Relaxed point defects in Sc5HfN4 (C2/m)

Each is one defect in a periodic cell, named by the atoms that it adds and removes. Nearby atoms may have rearranged, and its site needn't be the most stable one. Unless it was free, the lattice is the bulk crystal's, which may come from another functional.

One interstitial N atom (Hf8N33Sc40), relaxed in r2SCAN with the lattice free:
81
Lattice="1.4959 -6.4021 -6.2709 -1.4958 -6.4021 6.2709 -13.903 0 -0.0071" pbc="T T T"
Sc -12.337 -6.404 -6.253
N -10.212 -6.404 -5.759
Sc -8.088 -6.404 -5.13
N 1.099 -8.01 -4.685
N -5.847 -6.404 -4.694
N 1.099 -4.799 -4.685
Sc -10.605 -7.948 -4.14
Sc -3.657 -6.404 -4.082
Sc -10.605 -4.861 -4.14
N -8.397 -8.011 -3.666
N -1.45 -6.404 -3.667
N -8.397 -4.798 -3.666
Hf 0.744 -9.61 -3.128
Hf -6.215 -8.002 -3.136
Hf 0.732 -6.404 -3.125
Hf -6.215 -4.807 -3.136
Hf 0.744 -3.199 -3.128
N -10.977 -9.61 -2.594
N -4.03 -8.005 -2.595
N -10.975 -6.404 -2.602
N -4.03 -4.804 -2.595
N -10.977 -3.198 -2.594
Sc -8.779 -9.602 -2.188
Sc -1.818 -8.006 -2.181
Sc -8.761 -6.404 -2.179
Sc -1.818 -4.803 -2.181
Sc -8.779 -3.207 -2.188
N -6.589 -9.603 -1.576
N 0.373 -8.005 -1.575
N -6.584 -6.404 -1.578
N 0.373 -4.804 -1.575
N -6.589 -3.205 -1.576
N 0.365 -1.608 -1.57
Sc -11.367 -8.019 -1.166
Sc -11.367 -4.79 -1.166
Sc -11.39 -11.262 -1.094
Sc -4.425 -9.608 -1.146
Sc -4.422 -6.404 -1.148
Sc -4.425 -3.2 -1.146
Sc -11.39 -1.547 -1.094
Sc -6.978 -11.214 0.005
Sc -0.02 -9.591 0.004
Sc -6.961 -8.006 0.003
Sc -0.008 -6.404 0.007
Sc -6.961 -4.802 0.003
Sc -0.02 -3.217 0.004
Sc -6.978 -1.595 0.005
Sc -9.496 -6.404 1.147
Sc -2.548 -11.207 1.159
Sc -9.492 -9.593 1.158
Sc -2.551 -8.003 1.157
Sc -2.551 -4.805 1.157
Sc -9.492 -3.216 1.158
Sc -2.548 -1.601 1.159
N -7.342 -9.609 1.582
N -0.386 -8.005 1.586
N -7.338 -6.404 1.581
N -0.386 -4.804 1.586
N -7.342 -3.199 1.582
Sc -5.158 -9.607 2.193
Sc -12.118 -8.014 2.202
Sc -5.157 -6.404 2.193
Sc -12.118 -4.795 2.202
Sc -5.158 -3.202 2.193
N -2.942 -9.605 2.604
N -9.902 -8.005 2.598
N -2.948 -6.404 2.603
N -9.902 -4.804 2.598
N -2.942 -3.204 2.604
Hf -7.708 -8.004 3.141
Hf -0.762 -6.404 3.137
Hf -7.708 -4.805 3.141
N -5.524 -8.006 3.679
N -12.472 -6.404 3.668
N -5.524 -4.803 3.679
Sc -3.312 -8 4.091
Sc -10.252 -6.404 4.073
Sc -3.312 -4.808 4.091
N -8.083 -6.404 4.693
N -1.131 -4.799 4.701
Sc -5.922 -6.404 5.125
